Relaxed structures: amorphous Sc38Hf33La29 oxide

A learned potential made each cell by melting and quenching, and DFT then relaxed it at 0 K.

A cell of the glass, with its volume free (Hf13La11O65Sc15), relaxed in r2SCAN+rVV10:
104
Lattice="11.197 0 0 0 11.197 0 0 0 11.197" pbc="T T T"
O 7.36 3.885 0.103
O 4.371 5.728 0.138
O 3.08 8.541 0.564
Sc 0.018 4.922 0.735
La 1.527 1.896 0.772
Sc 8.531 2.047 0.789
O 3.692 2.73 0.775
Sc 1.013 7.941 1.121
O 10.652 9.316 1.114
O 1.74 10.851 1.055
O 6.343 1.343 1.178
O 5.357 9.929 1.185
O 9.564 3.758 1.307
O 7.688 6.182 1.353
La 8.672 8.314 1.509
La 5.255 7.204 1.552
O 10.346 1.358 1.709
O 10.649 6.666 1.737
Hf 3.371 10.116 2.026
Sc 7.689 4.393 2.189
Hf 4.873 2.334 2.307
O 5.601 4.25 2.343
O 0.794 3.8 2.466
O 8.562 10.379 2.583
O 3.726 0.722 2.784
O 1.694 6.641 2.895
O 8.165 2.448 2.952
O 1.705 9.256 3.001
La 10.872 10.622 2.978
La 6.478 10.704 3.136
Hf 10.189 2.951 3.167
O 6.925 7.912 3.437
O 4.309 9.04 3.441
O 9.525 5.009 3.579
O 4.368 6.57 3.696
Hf 11.13 6.291 3.755
O 3.795 3.293 3.937
O 9.686 7.777 3.982
O 5.893 1.628 4.141
O 0.444 1.666 4.117
O 7.145 4.616 4.206
Sc 2.595 7.889 4.152
Sc 1.79 3.189 4.301
Hf 5.081 4.856 4.414
Sc 8.055 6.407 4.43
Sc 5.43 8.005 4.808
Sc 7.445 2.704 4.965
O 9.5 2.857 5.191
O 0.619 4.678 5.156
O 0.754 7.739 5.365
O 9.413 10.175 5.508
Sc 4.521 1.994 5.634
O 6.109 9.771 5.627
O 6.35 6.418 5.68
O 3.902 5.483 6.035
O 3.526 8.544 5.984
O 2.637 2.577 6.132
O 5.723 3.581 6.117
O 9.286 6.297 6.059
Hf 9.935 8.235 6.082
La 10.647 1.03 6.322
Sc 10.018 4.482 6.414
O 7.474 1.256 6.486
Hf 7.726 10.424 6.674
O 4.285 0.389 6.842
O 1.152 10.74 6.834
Sc 1.647 8.722 7.125
La 2.071 4.745 7.245
O 8.239 8.546 7.305
Hf 4.648 9.664 7.291
Hf 5.509 5.681 7.416
O 0.446 2.589 7.739
O 8.932 3.376 7.817
O 10.89 8.427 7.816
O 11.016 5.213 8.024
O 9.059 0.074 8.096
La 2.398 1.047 8.095
O 5.383 7.658 8.075
O 1.776 6.924 8.192
O 6.36 10.193 8.32
Hf 7.97 1.785 8.501
O 3.054 9.478 8.517
O 4.035 4.921 8.645
O 6.835 5.208 8.878
Sc 10.551 3.452 9.248
Hf 7.302 8.531 9.215
Hf 11.104 6.894 9.299
O 6.335 1.726 9.558
O 0.992 0.399 9.844
La 3.395 7.06 9.824
O 9.099 7.627 9.858
La 10.232 10.351 10.02
O 9.293 1.849 10.096
O 0.782 8.717 10.177
O 3.905 0.189 10.27
O 9.899 5.256 10.285
La 5.113 3.736 10.45
Sc 2.302 10.121 10.414
Hf 7.928 5.696 10.516
O 7.74 10.002 10.548
O 0.805 3.532 10.589
O 6.557 7.367 10.616
Sc 5.827 0.046 10.78
O 1.136 6.35 10.878

A cell of the glass, with its volume free (Hf12La11O63Sc15), relaxed in r2SCAN+rVV10:
101
Lattice="11.1687 0 0 0 11.1687 0 0 0 11.1687" pbc="T T T"
O 0.435 3.503 0.116
O 1.125 8.44 0.092
O 1.772 5.862 0.156
O 8.288 3.056 0.544
O 3.364 3.495 0.507
La 6.929 5.361 0.627
O 9.392 8.385 0.582
O 8.157 0.397 0.762
Hf 4.713 0.023 0.889
Hf 11.163 6.927 0.898
O 5.873 9.534 1.081
O 5.888 1.71 1.206
O 9.254 5.805 1.477
La 10.382 10.607 1.496
O 3.085 1.147 1.578
Sc 1.67 4.199 1.603
O 3.248 7.766 1.861
Sc 4.392 2.952 2.146
Hf 7.878 1.86 2.222
O 5.823 4.326 2.323
O 6.748 7.304 2.42
O 0.435 5.569 2.482
Hf 8.751 7.751 2.483
O 10.905 8.184 2.576
O 9.555 1.071 2.911
O 4.939 10.946 2.949
O 1.091 2.743 2.959
O 3.121 4.53 2.977
Hf 6.107 9.294 3.147
O 8.149 9.505 3.078
O 8.374 3.656 3.295
La 4.626 6.187 3.277
O 0.814 10.741 3.276
Sc 2.156 1.109 3.386
Hf 9.891 4.927 3.394
La 1.937 8.787 3.644
O 3.792 2.156 3.949
O 6.805 1.644 3.966
O 9.203 6.602 4.159
O 4.593 8.346 4.288
Hf 5.081 0.837 4.76
Sc 6.892 3.621 4.814
La 10.449 0.877 5.035
La 1.934 3.897 4.997
O 10.62 4.003 5.031
O 5.986 5.364 4.977
O 3.241 10.668 5.007
O 6.235 10.171 5.097
O 1.524 1.604 5.478
O 3.134 5.889 5.638
O 0.989 8.12 5.752
O 5.395 2.624 5.875
O 9.238 10.257 5.956
La 9.856 8.05 6.089
Sc 4.598 9.365 6.063
Sc 4.932 5.668 6.545
O 7.918 3.953 6.575
Sc 2.264 0.241 6.798
O 4.922 0.235 6.868
O 9.6 1.95 6.91
Hf 9.999 4.062 6.96
Sc 2.372 7.3 6.958
La 7.505 0.05 7.119
O 0.797 4.791 7.2
O 4.449 7.542 7.168
O 9.52 6.018 7.374
O 2.808 9.546 7.53
O 0.437 0.077 7.659
Sc 4.761 2.158 7.675
O 6.522 6.133 7.872
O 4.806 4.213 8
Hf 6.922 4.194 8.342
O 6.192 9.398 8.343
O 3.139 1.128 8.444
O 6.646 2.13 8.363
O 9.766 8.542 8.532
Sc 10.28 1.228 8.713
O 1.829 6.879 8.824
O 10.508 3.391 8.938
Hf 5.582 7.571 8.981
Sc 4.233 10.473 9.008
Sc 8.989 6.78 9.139
La 0.701 9.414 9.133
O 8.509 0.466 9.213
O 2.44 3.73 9.228
Hf 0.99 5.015 9.194
O 8.265 4.841 9.656
O 4.029 8.592 9.79
Sc 4.121 4.38 10.072
O 7.24 7.399 10.143
O 5.694 0.236 10.192
O 5.989 3.674 10.284
O 10.55 6.004 10.258
O 0.032 0.247 10.431
Sc 7.003 1.765 10.47
O 4.654 6.248 10.546
La 2.006 1.674 10.587
La 7.646 9.725 10.575
O 3.19 10.779 10.7
Sc 9.783 4.044 10.831
Hf 2.978 7.494 11.12

A cell of the glass, with its volume free (Hf13La11O62Sc13), relaxed in r2SCAN+rVV10:
99
Lattice="10.9462 0 0 0 10.9462 0 0 0 10.9462" pbc="T T T"
O 4.469 5.819 0.523
Sc 4.451 3.477 0.638
O 6.465 3.079 0.771
O 5.65 10.184 0.781
O 2.384 3.662 0.944
O 9.402 7.816 0.906
La 10.842 3.024 1.045
O 10.931 10.862 0.97
O 8.315 5.085 1.074
Hf 1.309 9.236 1.057
Hf 2.429 5.753 1.303
O 0.953 7.193 1.27
O 6.554 7.662 1.349
Hf 3.972 0.144 1.446
Sc 9.386 9.686 1.767
O 7.83 0.132 2.287
Sc 7.402 3.853 2.336
Sc 8.355 6.7 2.293
O 4.063 1.913 2.426
Hf 5.113 6.597 2.381
O 3.245 7.37 2.474
Hf 6.517 9.443 2.477
O 2.459 10.218 2.5
O 4.126 4.69 2.62
O 9.053 2.793 2.796
O 0.163 9.272 2.873
O 1.331 4.933 2.969
Sc 2.6 3.247 3.063
O 8.312 8.647 3.217
O 5.014 10.597 3.206
O 0.936 2.079 3.291
O 6.601 5.493 3.268
O 9.588 5.788 3.558
Sc 0.952 0.094 3.827
O 5.708 8.098 3.755
Hf 8.166 1.358 3.945
O 6.388 2.725 3.853
La 0.4 7.152 3.898
Hf 4.861 1.341 4.441
O 9.718 0.207 4.477
Sc 5.111 4.411 4.453
La 3.741 8.968 4.573
La 10.646 3.865 4.653
O 3.055 0.409 4.761
O 3.636 3.086 4.826
O 6.702 0.376 5.014
O 4.244 6.183 5.025
O 1.937 7.921 5.489
O 8.852 2.479 5.607
La 8.29 9.22 5.6
O 0.903 10.739 5.852
O 0.864 5.274 6.056
O 8.113 5.616 6.081
O 10.14 7.923 6.123
Sc 2.669 6.186 6.288
O 5.832 4.236 6.357
Sc 10.211 0.893 6.5
Sc 2.382 1.177 6.484
O 0.66 2.405 6.547
O 5.407 9.223 6.517
O 4.747 1.491 6.56
La 6.04 6.729 6.58
Sc 7.82 3.722 6.744
O 8.426 0.026 7.097
Sc 6.484 0.499 7.176
Hf 9.362 6.504 7.432
O 7.876 7.926 7.529
La 1.002 8.881 7.577
O 3.435 4.93 7.696
Hf 4.717 3.276 7.789
O 3.381 7.511 7.759
O 9.351 4.354 7.953
O 2.824 10.617 8.029
O 10.878 0.01 8.248
O 2.867 2.374 8.202
O 6.715 2.483 8.193
Sc 4.425 9.296 8.277
La 0.933 4.133 8.363
O 0.278 6.654 8.381
O 6.198 5.925 8.752
O 5.979 10.543 8.878
Hf 4.128 6.156 9.401
O 8.914 6.599 9.505
Hf 2.607 0.951 9.622
O 4.728 3.975 9.674
O 4.925 8.023 9.725
La 7.839 4.433 9.923
La 7.224 8.248 9.924
Hf 10.189 0.312 10.054
O 0.463 8.856 10.124
O 0.89 1.75 10.161
O 2.212 6.072 10.212
O 9.11 1.977 10.395
Hf 10.774 6.837 10.419
La 6.868 0.981 10.594
O 10.798 4.776 10.555
O 8.568 10.185 10.653
O 4.177 1.5 10.76
O 2.729 10.275 10.903

A cell of the glass, with its volume free (Hf12La11O63Sc15), relaxed in r2SCAN+rVV10:
101
Lattice="11.0579 0 0 0 11.0579 0 0 0 11.0579" pbc="T T T"
Sc 7.666 10.322 0.056
O 5.854 6.898 0.192
O 7.539 1.27 0.307
O 8.417 8.224 0.404
O 1.503 2.208 0.674
O 3.466 8.559 0.802
Hf 11.056 0.739 0.929
Sc 5.038 2.832 0.892
La 8.248 5.633 1.019
O 9.573 10.395 0.971
Sc 1.461 4.243 1.089
O 10.958 7.985 1.199
O 6.513 4.023 1.272
O 4.545 0.879 1.422
O 2.52 5.935 1.416
O 6.233 9.732 1.39
O 10.662 4.698 1.497
Sc 8.019 2.703 1.629
Sc 1.793 7.758 1.658
Sc 5.167 8.031 1.688
O 1.555 10.877 1.816
O 3.617 3.605 1.938
O 9.913 2.001 2.319
Hf 5.812 0.023 2.876
La 2.701 1.59 2.875
La 9.382 8.68 2.908
O 7.009 1.715 3.106
O 8.418 4.22 3.24
O 4.367 6.893 3.156
Hf 10.427 3.874 3.303
Sc 3.446 5.116 3.271
O 1.442 3.795 3.369
O 10.076 6.348 3.535
O 1.619 7.885 3.643
O 10.194 10.633 3.736
O 4.931 9.452 3.833
O 7.467 10.3 3.908
Sc 8.858 0.964 4
O 4.784 1.141 4.245
O 7.53 7.444 4.258
O 4.796 4.16 4.52
Sc 3.508 8.117 4.57
Sc 8.463 5.699 4.8
Hf 6.088 2.62 4.907
Hf 0.505 6.647 4.937
O 2.138 1.157 5.043
O 10.325 2.171 4.982
O 2.463 5.819 5.103
O 10.462 8.342 5.203
Hf 6.577 8.962 5.203
O 10.481 4.708 5.269
La 0.571 10.55 5.434
O 7.797 1.647 5.619
La 1.443 3.285 5.922
O 7.442 4.214 5.935
O 5.012 7.748 5.919
O 2.457 9.118 6.085
Hf 9.15 2.918 6.543
La 4.439 5.436 6.538
O 5.193 2.188 6.614
O 8.14 9.391 6.572
La 3.611 0.308 6.721
O 8.828 6.335 6.766
O 5.715 10.146 6.802
O 0.515 6.85 7.058
Hf 9.624 8.157 7.068
O 1.207 0.97 7.536
O 3.147 3.62 7.582
O 0.081 9.5 7.63
O 9.193 1.24 7.736
O 0.007 3.568 7.68
Sc 7.425 5.322 7.969
Hf 1.828 8.236 8.022
Sc 5.024 8.564 7.966
Sc 7.394 10.83 7.952
O 6.344 7.085 8.147
O 3.439 6.948 8.212
O 8.59 3.715 8.36
O 5.608 4.592 8.408
Sc 10.741 0.216 8.618
Hf 5.044 2.667 8.551
O 3.306 9.546 8.646
O 6.718 1.561 8.868
O 3.741 1.162 9.002
La 10.6 5.473 8.995
O 9.449 7.83 9.046
La 1.761 2.602 9.295
O 6.435 9.543 9.392
O 8.913 10.438 9.442
Hf 8.567 2.173 9.704
O 8.175 5.829 9.794
Sc 7.289 7.654 9.841
O 0.969 7.773 9.762
O 10.493 1.645 10.127
O 1.488 4.757 10.156
O 4.184 3.46 10.299
La 3.866 5.793 10.261
O 0.663 10.481 10.358
Hf 10.357 8.862 10.577
La 3.159 10.589 10.791
O 8.812 3.592 11.052

A cell of the glass, with its volume free (Hf13La11O65Sc15), relaxed in r2SCAN+rVV10:
104
Lattice="11.1983 0 0 0 11.1983 0 0 0 11.1983" pbc="T T T"
La 1.439 2.521 0.053
O 1.628 6.017 0.099
La 7.144 9.982 0.478
O 6.799 7.622 0.681
Sc 9.644 2.43 0.812
O 10.737 4.182 0.807
Sc 9.066 7.296 0.806
O 5.781 1.144 0.901
O 4.203 6.211 0.929
La 10.782 10.448 1.093
O 8.64 0.603 1.211
O 8.258 5.551 1.211
O 2.88 1.029 1.267
Hf 6.172 5.936 1.494
Sc 4.126 2.627 1.687
Hf 3.273 7.831 1.665
Hf 0.921 5.307 1.848
O 8.997 9.069 1.842
O 11.177 1.567 1.946
O 2.401 3.852 1.9
O 4.272 9.65 1.902
O 5.972 3.553 1.973
O 1.54 9.061 2.037
Hf 7.153 1.479 2.319
O 10.634 6.789 2.419
O 8.781 2.827 2.576
O 2.063 6.698 2.918
O 5.075 7.441 2.954
O 6.956 10.698 2.967
La 2.326 11.147 3.215
La 9.172 5.153 3.437
O 10.925 10.255 3.368
O 0.187 4.113 3.508
O 6.795 5.526 3.536
Hf 0.58 8.17 3.735
Sc 5.411 9.527 3.663
Sc 8.804 9.843 3.693
Hf 10.508 2.214 3.815
O 4.151 2.612 3.833
Sc 5.844 3.811 4.107
O 6.644 1.93 4.24
O 4.282 10.964 4.449
O 7.312 8.394 4.511
O 1.015 1.559 4.628
O 9.291 0.645 4.699
La 2.343 3.916 4.655
Hf 5.831 6.906 4.796
O 1.78 9.455 4.836
O 9.968 8.665 4.936
O 9.345 3.332 5.179
O 4.607 5.195 5.222
Sc 4.979 1.273 5.408
O 1.116 7.054 5.386
O 4.734 8.419 5.426
Sc 7.986 1.788 5.848
O 9.444 5.996 5.752
La 0.086 10.796 5.833
O 6.776 3.668 6.094
Sc 8.539 7.816 6.14
O 1.198 4.522 6.484
O 6.939 6.291 6.493
O 6.503 0.543 6.556
La 2.81 8.178 6.631
O 3.752 2.314 6.654
Hf 8.508 4.58 6.926
Sc 0.052 6.322 6.869
Sc 5.405 4.869 7.107
O 0.745 1.463 7.548
O 8.77 2.554 7.6
O 10.088 7.936 7.592
O 1.678 9.933 7.63
O 7.632 8.971 7.676
Hf 0.545 3.37 7.953
O 10.305 4.88 8.011
O 10.119 11.01 7.98
O 4.639 6.399 8.193
Sc 6.438 10.688 8.308
O 1.514 6.847 8.386
Hf 3.779 2.19 8.629
O 5.205 3.627 8.69
O 7.916 5.221 8.766
Hf 9.324 9.328 8.781
Hf 0.806 11.127 8.927
O 5.096 0.8 9.139
O 2.195 3.562 9.051
Sc 9.216 1.507 9.198
La 6.6 7.208 9.323
O 8.001 11.067 9.483
O 2.43 0.844 9.686
O 10.681 3.101 9.691
O 5.66 9.408 9.738
Sc 9.544 4.782 10.028
O 0.043 9.393 9.963
La 3.613 5.36 10.061
Hf 0.971 7.538 10.11
O 8.551 8.539 10.397
O 10.839 0.812 10.501
Sc 6.16 3.207 10.542
O 10.353 6.626 10.519
O 8.208 2.836 10.569
O 6.022 5.144 10.773
O 4.048 3.009 10.866
O 2.739 8.414 10.87
La 3.959 10.692 10.902

A cell of the glass, with its volume free (Hf12La11O60Sc13), relaxed in r2SCAN+rVV10:
96
Lattice="11.0878 0 0 0 11.0878 0 0 0 11.0878" pbc="T T T"
O 2.175 9.834 0.07
O 5.696 2.845 0.191
O 8.483 7.622 0.372
Hf 1.026 0.409 0.528
O 4.942 5.742 0.614
Sc 4.153 7.552 0.61
O 0.466 2.438 0.655
La 3.502 3.287 0.826
O 8.614 4.796 0.898
O 10.885 6.754 0.85
Hf 1.25 8.228 1.021
O 10.797 9.678 1.033
Sc 7.531 2.771 1.675
O 5.522 8.406 1.776
O 4.301 10.907 1.817
La 10.689 4.206 1.958
Sc 9.567 8.079 2.007
Hf 6.343 10.366 1.978
La 6.825 6.234 2.129
O 2.853 7.868 2.226
O 8.181 9.555 2.352
O 1.486 0.357 2.502
O 9.293 2.338 2.549
O 6.731 1.141 2.677
O 6.377 4.09 2.798
O 0.325 8.189 2.991
O 3.035 2.685 3.103
O 1.428 5.138 3.233
Sc 3.37 0.669 3.365
O 8.763 6.974 3.506
Sc 4.296 8.589 3.593
O 5.765 10.053 3.968
La 0.151 10.387 3.978
Sc 1.55 7.076 4.142
O 5.862 7.231 4.149
O 9.778 4.276 4.159
Sc 5.49 3.492 4.481
Hf 2.076 3.8 4.519
Hf 9.492 2.3 4.555
O 2.886 10.233 4.552
O 9.079 0.242 4.692
Sc 6.624 0.713 4.74
O 0.546 2.29 4.715
O 3.84 4.614 4.79
La 7.53 8.674 4.815
O 3.289 7.495 4.89
O 4.825 1.632 5.03
O 7.458 2.601 5.071
Sc 9.595 5.94 5.069
O 0.981 8.617 5.55
O 0.445 6.056 5.622
La 4.776 6.378 6.17
O 9.483 7.886 6.28
O 6.995 10.612 6.334
O 0.355 10.988 6.334
O 5.804 4.178 6.416
Hf 2.279 9.986 6.499
O 8.474 5.357 6.622
O 9.544 2.254 6.702
O 2.042 3.596 6.726
Sc 0.785 1.854 6.764
Sc 7.71 3.528 6.884
O 6.65 7.736 6.866
O 2.618 0.82 7.025
Hf 0.321 7.463 7.137
La 9.21 10.928 7.143
O 3.858 8.987 7.336
La 4.209 2.326 7.457
Hf 8.302 7.107 7.834
O 1.773 6.273 8.015
O 1.379 8.903 8.13
La 5.983 9.677 8.275
O 6.594 2.951 8.518
O 0.517 2.568 8.597
O 4.461 6.489 8.557
Hf 1.472 4.347 8.677
O 8.244 8.938 8.722
O 10.183 6.953 8.751
O 7.885 0.401 8.885
Hf 2.993 7.827 8.899
O 4.912 0.687 9.122
O 7.787 5.843 9.343
O 3.204 3.868 9.463
La 5.683 4.929 9.66
Hf 6.664 1.547 9.957
O 10.655 0.445 10.147
O 10.921 4.572 10.063
O 4.415 8.852 10.083
Sc 10.308 2.439 10.169
Hf 9.489 6.053 10.551
O 2.346 7.167 10.727
La 8.854 10.094 10.688
Sc 4.009 10.8 10.867
O 8.377 2.079 10.959
O 2.797 1.297 11.06
O 6.437 10.789 11.083
